Relaxed structures from a DFT study of C at the Σ11 (113)[1-10] symmetric tilt grain boundary in fcc Rh

They can include metastable forms and reference structures, such as a clean host or a free molecule. Learned potentials proposed many of the starting structures, and made any amorphous part.

A bicrystal and its third vector (CRh168), relaxed in r2SCAN:
169
Lattice="9.4061 4.4566 0 0 8.9132 0 0 0 27.7959" pbc="T T T"
Rh 1.341 3.245 0
Rh 4.03 3.245 0
Rh 6.717 3.243 0
Rh 2.686 7.701 0
Rh 5.373 7.701 0
Rh 8.06 7.7 0
Rh 9.404 12.158 0
Rh 1.342 5.675 1.267
Rh 4.029 5.675 1.267
Rh 6.715 5.675 1.268
Rh 9.404 5.675 1.268
Rh 2.686 10.132 1.268
Rh 5.373 10.132 1.268
Rh 8.062 10.131 1.268
Rh 2.686 3.658 2.326
Rh 5.373 3.658 2.326
Rh 1.342 8.114 2.326
Rh 4.029 8.114 2.326
Rh 6.717 8.114 2.324
Rh 9.405 8.114 2.326
Rh 8.061 12.57 2.324
Rh 1.341 1.635 3.507
Rh 2.686 6.092 3.509
Rh 5.374 6.091 3.508
Rh 8.06 6.091 3.507
Rh 4.03 10.548 3.507
Rh 6.718 10.548 3.507
Rh 9.404 10.548 3.508
Rh 1.342 4.057 4.646
Rh 4.03 4.057 4.646
Rh 6.718 4.057 4.642
Rh -0.001 8.514 4.643
Rh 2.686 8.514 4.646
Rh 5.373 8.514 4.643
Rh 8.06 8.514 4.642
Rh 2.686 2.032 5.789
Rh 1.342 6.49 5.792
Rh 4.029 6.49 5.792
Rh 6.715 6.49 5.791
Rh 9.404 6.49 5.79
Rh 5.374 10.946 5.79
Rh 8.063 10.946 5.791
Rh 2.686 4.464 6.935
Rh 5.374 4.465 6.936
Rh 8.061 4.465 6.937
Rh 1.341 8.922 6.938
Rh 4.031 8.922 6.938
Rh 6.717 8.922 6.936
Rh 9.404 8.922 6.936
Rh 1.338 2.437 8.079
Rh 4.034 2.437 8.079
Rh 2.686 6.896 8.083
Rh 5.373 6.898 8.085
Rh 8.056 6.896 8.075
Rh 6.722 11.353 8.075
Rh 9.405 11.355 8.085
Rh 1.339 4.871 9.227
Rh 4.034 4.871 9.227
Rh 6.721 4.871 9.229
Rh 9.401 4.87 9.23
Rh 2.686 9.324 9.226
Rh 5.377 9.327 9.23
Rh 8.057 9.328 9.229
Rh 2.686 2.826 10.334
Rh 5.376 2.84 10.357
Rh 1.339 7.295 10.374
Rh 4.033 7.294 10.374
Rh 6.721 7.296 10.376
Rh 9.402 7.297 10.357
Rh 8.057 11.752 10.376
Rh 1.338 0.809 11.544
Rh 2.686 5.293 11.489
Rh 5.397 5.278 11.534
Rh 4.035 9.722 11.544
Rh 9.382 9.735 11.534
Rh 8.062 5.276 11.559
Rh 6.716 9.733 11.559
Rh 1.332 3.224 12.606
Rh 4.041 3.224 12.606
Rh 6.712 3.255 12.623
Rh 0 7.712 12.621
Rh 2.687 7.727 12.617
Rh 5.373 7.713 12.622
Rh 8.067 7.712 12.622
C 2.686 4.131 13.898
Rh 1.335 5.69 13.897
Rh 4.037 5.69 13.897
Rh 6.71 5.683 13.896
Rh 9.396 5.668 13.896
Rh 2.686 10.077 13.896
Rh 5.383 10.124 13.896
Rh 8.069 10.139 13.896
Rh 1.331 3.224 15.189
Rh 4.041 3.224 15.189
Rh 6.712 3.255 15.173
Rh 2.686 7.727 15.179
Rh 5.373 7.712 15.174
Rh 8.066 7.712 15.173
Rh 9.405 12.169 15.174
Rh 8.062 5.277 16.235
Rh 4.035 9.723 16.25
Rh 6.716 9.734 16.235
Rh 1.338 0.81 16.25
Rh 2.686 5.295 16.306
Rh 5.397 5.28 16.26
Rh 9.381 9.737 16.26
Rh 5.377 2.841 17.437
Rh 1.339 7.295 17.421
Rh 4.033 7.295 17.421
Rh 6.721 7.296 17.418
Rh 9.402 7.297 17.437
Rh 8.057 11.753 17.418
Rh 2.686 2.826 17.46
Rh 1.338 4.87 18.568
Rh 4.033 4.87 18.568
Rh 6.721 4.87 18.566
Rh 9.401 4.869 18.565
Rh 2.686 9.322 18.569
Rh 5.377 9.326 18.565
Rh 8.057 9.326 18.566
Rh 1.338 2.438 19.716
Rh 4.033 2.438 19.716
Rh 2.686 6.897 19.712
Rh 5.373 6.899 19.71
Rh 8.055 6.897 19.72
Rh 6.722 11.353 19.72
Rh 9.405 11.356 19.71
Rh 2.686 4.464 20.86
Rh 5.374 4.465 20.859
Rh 8.061 4.465 20.859
Rh 1.341 8.922 20.858
Rh 4.03 8.922 20.858
Rh 6.717 8.922 20.859
Rh 9.404 8.922 20.859
Rh 2.686 2.031 22.006
Rh 1.342 6.49 22.004
Rh 4.029 6.49 22.004
Rh 6.715 6.489 22.004
Rh 9.404 6.489 22.006
Rh 5.374 10.946 22.006
Rh 8.062 10.946 22.005
Rh 1.342 4.058 23.149
Rh 4.029 4.058 23.149
Rh 2.686 8.516 23.149
Rh 6.718 4.059 23.153
Rh 5.372 8.515 23.152
Rh 8.059 8.515 23.153
Rh 9.405 12.972 23.152
Rh 1.341 1.635 24.289
Rh 2.685 6.092 24.288
Rh 5.373 6.091 24.288
Rh 8.06 6.091 24.29
Rh 4.03 10.548 24.289
Rh 6.717 10.548 24.29
Rh 9.404 10.548 24.288
Rh 2.685 3.657 25.471
Rh 5.372 3.656 25.47
Rh 1.342 8.113 25.471
Rh 4.029 8.113 25.471
Rh 6.717 8.113 25.472
Rh 9.405 8.113 25.471
Rh 8.06 12.569 25.472
Rh 1.342 5.675 26.529
Rh 4.029 5.675 26.529
Rh 6.715 5.675 26.528
Rh 9.404 5.675 26.528
Rh 2.686 10.132 26.528
Rh 5.373 10.132 26.528
Rh 8.062 10.131 26.528

A bicrystal and its third vector (Rh168), relaxed in r2SCAN:
168
Lattice="9.4061 4.4566 0 0 8.9132 0 0 0 27.7445" pbc="T T T"
Rh 1.344 3.235 0
Rh 4.031 3.235 0
Rh 6.719 3.235 0
Rh 0 7.691 0
Rh 2.687 7.691 0
Rh 5.375 7.691 0
Rh 8.062 7.691 0
Rh 0 1.209 1.268
Rh 1.344 5.666 1.268
Rh 4.031 5.666 1.268
Rh 6.719 5.666 1.268
Rh 2.687 10.122 1.268
Rh 5.375 10.122 1.268
Rh 8.062 10.122 1.268
Rh 0 3.648 2.325
Rh 2.687 3.648 2.325
Rh 5.375 3.648 2.325
Rh 1.344 8.104 2.325
Rh 4.031 8.104 2.325
Rh 6.719 8.104 2.325
Rh 8.062 12.561 2.325
Rh 1.344 1.626 3.507
Rh 0 6.082 3.507
Rh 2.687 6.082 3.507
Rh 5.375 6.082 3.507
Rh 8.062 6.082 3.507
Rh 4.031 10.539 3.507
Rh 6.719 10.539 3.507
Rh 1.344 4.049 4.645
Rh 4.031 4.049 4.645
Rh 6.719 4.049 4.645
Rh 0 8.506 4.645
Rh 2.687 8.506 4.645
Rh 5.375 8.506 4.645
Rh 8.062 8.506 4.645
Rh 0 2.025 5.79
Rh 2.687 2.025 5.79
Rh 1.344 6.481 5.79
Rh 4.031 6.481 5.79
Rh 6.719 6.481 5.79
Rh 5.375 10.938 5.79
Rh 8.062 10.938 5.79
Rh 0 4.457 6.936
Rh 2.687 4.457 6.936
Rh 5.375 4.457 6.936
Rh 8.062 4.457 6.936
Rh 1.344 8.913 6.936
Rh 4.031 8.913 6.936
Rh 6.719 8.913 6.936
Rh 1.344 2.432 8.082
Rh 4.031 2.432 8.082
Rh 0 6.889 8.082
Rh 2.687 6.889 8.082
Rh 5.375 6.889 8.082
Rh 8.062 6.889 8.082
Rh 6.719 11.345 8.082
Rh 0 0.408 9.227
Rh 1.344 4.864 9.227
Rh 4.031 4.864 9.227
Rh 6.719 4.864 9.227
Rh 2.687 9.321 9.227
Rh 5.375 9.321 9.227
Rh 8.062 9.321 9.227
Rh 0 2.831 10.365
Rh 2.687 2.831 10.365
Rh 5.375 2.831 10.365
Rh 1.344 7.288 10.365
Rh 4.031 7.288 10.365
Rh 6.719 7.288 10.365
Rh 8.062 11.744 10.365
Rh 1.344 0.809 11.547
Rh 0 5.266 11.547
Rh 2.687 5.266 11.547
Rh 5.375 5.266 11.547
Rh 8.062 5.266 11.547
Rh 4.031 9.722 11.547
Rh 6.719 9.722 11.547
Rh 1.344 3.247 12.604
Rh 4.031 3.247 12.604
Rh 6.719 3.247 12.604
Rh 0 7.704 12.604
Rh 2.687 7.704 12.604
Rh 5.375 7.704 12.604
Rh 8.062 7.704 12.604
Rh 0 1.222 13.872
Rh 1.344 5.678 13.872
Rh 4.031 5.678 13.872
Rh 6.719 5.678 13.872
Rh 2.687 10.135 13.872
Rh 5.375 10.135 13.872
Rh 8.062 10.135 13.872
Rh 1.344 3.247 15.14
Rh 4.031 3.247 15.14
Rh 6.719 3.247 15.14
Rh 0 7.704 15.14
Rh 2.687 7.704 15.14
Rh 5.375 7.704 15.14
Rh 8.062 7.704 15.14
Rh 1.344 0.809 16.197
Rh 0 5.266 16.197
Rh 2.687 5.266 16.197
Rh 5.375 5.266 16.197
Rh 8.062 5.266 16.197
Rh 4.031 9.722 16.197
Rh 6.719 9.722 16.197
Rh 0 2.831 17.379
Rh 2.687 2.831 17.379
Rh 5.375 2.831 17.379
Rh 1.344 7.288 17.379
Rh 4.031 7.288 17.379
Rh 6.719 7.288 17.379
Rh 8.062 11.744 17.379
Rh 0 0.408 18.517
Rh 1.344 4.864 18.517
Rh 4.031 4.864 18.517
Rh 6.719 4.864 18.517
Rh 2.687 9.321 18.517
Rh 5.375 9.321 18.517
Rh 8.062 9.321 18.517
Rh 1.344 2.432 19.663
Rh 4.031 2.432 19.663
Rh 0 6.889 19.663
Rh 2.687 6.889 19.663
Rh 5.375 6.889 19.663
Rh 8.062 6.889 19.663
Rh 6.719 11.345 19.663
Rh 0 4.457 20.808
Rh 2.687 4.457 20.808
Rh 5.375 4.457 20.808
Rh 8.062 4.457 20.808
Rh 1.344 8.913 20.808
Rh 4.031 8.913 20.808
Rh 6.719 8.913 20.808
Rh 0 2.025 21.954
Rh 2.687 2.025 21.954
Rh 1.344 6.481 21.954
Rh 4.031 6.481 21.954
Rh 6.719 6.481 21.954
Rh 5.375 10.938 21.954
Rh 8.062 10.938 21.954
Rh 1.344 4.049 23.099
Rh 4.031 4.049 23.099
Rh 6.719 4.049 23.099
Rh 0 8.506 23.099
Rh 2.687 8.506 23.099
Rh 5.375 8.506 23.099
Rh 8.062 8.506 23.099
Rh 1.344 1.626 24.238
Rh 0 6.082 24.238
Rh 2.687 6.082 24.238
Rh 5.375 6.082 24.238
Rh 8.062 6.082 24.238
Rh 4.031 10.539 24.238
Rh 6.719 10.539 24.238
Rh 0 3.648 25.419
Rh 2.687 3.648 25.419
Rh 5.375 3.648 25.419
Rh 1.344 8.104 25.419
Rh 4.031 8.104 25.419
Rh 6.719 8.104 25.419
Rh 8.062 12.561 25.419
Rh 0 1.209 26.477
Rh 1.344 5.666 26.477
Rh 4.031 5.666 26.477
Rh 6.719 5.666 26.477
Rh 2.687 10.122 26.477
Rh 5.375 10.122 26.477
Rh 8.062 10.122 26.477

A bicrystal and its third vector (CRh72), relaxed in r2SCAN:
73
Lattice="4.0312 4.4566 0.0002 -4.0312 4.4566 0 0.0005 0.0005 27.8709" pbc="T T T"
Rh -1.344 3.24 0.001
Rh 1.343 3.239 0.001
Rh 0.001 7.695 0.001
Rh 0 1.213 1.267
Rh -1.344 5.67 1.268
Rh 1.344 5.669 1.268
Rh -2.688 3.652 2.327
Rh 0 3.652 2.327
Rh 2.688 3.651 2.327
Rh -1.343 1.629 3.509
Rh 1.343 1.629 3.51
Rh 0.002 6.086 3.509
Rh -1.343 4.053 4.643
Rh 1.343 4.053 4.646
Rh 0.001 8.509 4.646
Rh 0.003 2.028 5.795
Rh -1.343 6.484 5.794
Rh 1.342 6.485 5.794
Rh -2.688 4.462 6.94
Rh 0.001 4.462 6.941
Rh 2.688 4.461 6.939
Rh -1.343 2.437 8.071
Rh 1.341 2.436 8.086
Rh 0.004 6.893 8.086
Rh 0 0.406 9.236
Rh -1.343 4.863 9.229
Rh 1.345 4.863 9.236
Rh 0 2.834 10.373
Rh -1.343 7.285 10.353
Rh 1.345 7.291 10.373
Rh -2.673 5.269 11.541
Rh -0.013 5.269 11.541
Rh 2.688 5.3 11.506
Rh 1.331 3.222 12.633
Rh -1.343 3.266 12.642
Rh 0.012 7.679 12.634
Rh 0.005 1.212 13.937
C 2.688 4.11 13.935
Rh -1.343 5.605 13.937
Rh 1.339 5.669 13.937
Rh 1.333 3.223 15.239
Rh -1.343 3.267 15.232
Rh 0.013 7.679 15.239
Rh -2.673 5.27 16.332
Rh -0.013 5.27 16.332
Rh 2.689 5.3 16.367
Rh 0 2.835 17.5
Rh -1.343 7.285 17.521
Rh 1.346 7.291 17.501
Rh 0 0.407 18.637
Rh -1.343 4.863 18.644
Rh 1.346 4.863 18.637
Rh -1.343 2.437 19.802
Rh 1.342 2.436 19.788
Rh 0.004 6.893 19.788
Rh -2.687 4.462 20.933
Rh 0.002 4.462 20.932
Rh 2.688 4.461 20.935
Rh 0.003 2.028 22.078
Rh -1.343 6.485 22.08
Rh 1.343 6.485 22.079
Rh -1.343 4.053 23.23
Rh 1.344 4.053 23.227
Rh 0.002 8.51 23.227
Rh -1.343 1.63 24.364
Rh 1.343 1.63 24.363
Rh 0.002 6.087 24.363
Rh -2.687 3.653 25.546
Rh 0.001 3.653 25.546
Rh 2.688 3.652 25.546
Rh 0.001 1.213 26.606
Rh -1.343 5.67 26.606
Rh 1.345 5.669 26.606

A bicrystal and its third vector (Rh72), relaxed in r2SCAN:
72
Lattice="4.0312 4.4566 0 -4.0312 4.4566 0 0 0 27.7468" pbc="T T T"
Rh -1.344 3.234 0
Rh 1.344 3.234 0
Rh 0 7.69 0
Rh 0 1.208 1.267
Rh -1.344 5.665 1.267
Rh 1.344 5.665 1.267
Rh -2.687 3.646 2.326
Rh 0 3.646 2.326
Rh 2.687 3.646 2.326
Rh -1.344 1.624 3.507
Rh 1.344 1.624 3.507
Rh 0 6.08 3.507
Rh -1.344 4.047 4.646
Rh 1.344 4.047 4.646
Rh 0 8.504 4.646
Rh 0 2.024 5.791
Rh -1.344 6.48 5.791
Rh 1.344 6.48 5.791
Rh -2.687 4.457 6.937
Rh 0 4.457 6.937
Rh 2.687 4.457 6.937
Rh -1.344 2.433 8.082
Rh 1.344 2.433 8.082
Rh 0 6.89 8.082
Rh 0 0.41 9.228
Rh -1.344 4.866 9.228
Rh 1.344 4.866 9.228
Rh 0 2.833 10.366
Rh -1.344 7.29 10.366
Rh 1.344 7.29 10.366
Rh -2.687 5.267 11.547
Rh 0 5.267 11.547
Rh 2.687 5.267 11.547
Rh -1.344 3.249 12.607
Rh 1.344 3.249 12.607
Rh 0 7.705 12.607
Rh 0 1.223 13.873
Rh -1.344 5.68 13.873
Rh 1.344 5.68 13.873
Rh -1.344 3.249 15.14
Rh 1.344 3.249 15.14
Rh 0 7.705 15.14
Rh -2.687 5.267 16.2
Rh 0 5.267 16.2
Rh 2.687 5.267 16.2
Rh 0 2.833 17.381
Rh -1.344 7.29 17.381
Rh 1.344 7.29 17.381
Rh 0 0.41 18.519
Rh -1.344 4.866 18.519
Rh 1.344 4.866 18.519
Rh -1.344 2.433 19.665
Rh 1.344 2.433 19.665
Rh 0 6.89 19.665
Rh -2.687 4.457 20.81
Rh 0 4.457 20.81
Rh 2.687 4.457 20.81
Rh 0 2.024 21.955
Rh -1.344 6.48 21.955
Rh 1.344 6.48 21.955
Rh -1.344 4.047 23.101
Rh 1.344 4.047 23.101
Rh 0 8.504 23.101
Rh -1.344 1.624 24.24
Rh 1.344 1.624 24.24
Rh 0 6.08 24.24
Rh -2.687 3.646 25.421
Rh 0 3.646 25.421
Rh 2.687 3.646 25.421
Rh 0 1.208 26.48
Rh -1.344 5.665 26.48
Rh 1.344 5.665 26.48

A bicrystal and its third vector (CRh24), relaxed in r2SCAN:
25
Lattice="2.6874 0 0.0001 1.3437 4.4566 0.0002 0.0009 0.0008 28.1434" pbc="T T T"
Rh 1.342 3.246 0
Rh 2.685 1.222 1.266
Rh 2.685 3.663 2.326
Rh 1.342 1.64 3.509
Rh 1.342 4.063 4.642
Rh 2.685 2.039 5.793
Rh 1.342 0.018 6.94
Rh 1.342 2.445 8.07
Rh 2.686 0.409 9.234
Rh 2.685 2.847 10.357
Rh 1.342 0.856 11.488
Rh 1.34 3.217 12.704
Rh 2.683 1.115 14.072
C 2.685 4.021 14.072
Rh 1.346 3.217 15.44
Rh 1.344 0.857 16.656
Rh 2.687 2.848 17.787
Rh 2.688 0.411 18.911
Rh 1.343 2.447 20.074
Rh 1.343 0.019 21.204
Rh 2.688 2.04 22.351
Rh 1.344 4.064 23.502
Rh 1.344 1.641 24.636
Rh 2.688 3.664 25.818
Rh 2.688 1.223 26.879

A bicrystal and its third vector (Rh24), relaxed in r2SCAN:
{"group": "Cmcm", "cell": {"a": 2.687, "b": 8.913, "c": 27.743}, "sites": [["Rh", "4b", 0, 0.5, 0], ["Rh", "4c", 0, 0.1374, 0.25], ["Rh", "8f", 0, 0.0458, 0.0826], ["Rh", "8f", 0, 0.1355, 0.7043], ["Rh", "8f", 0, 0.2271, 0.5413], ["Rh", "8f", 0, 0.3178, 0.1236], ["Rh", "8f", 0, 0.4091, 0.6662]]}
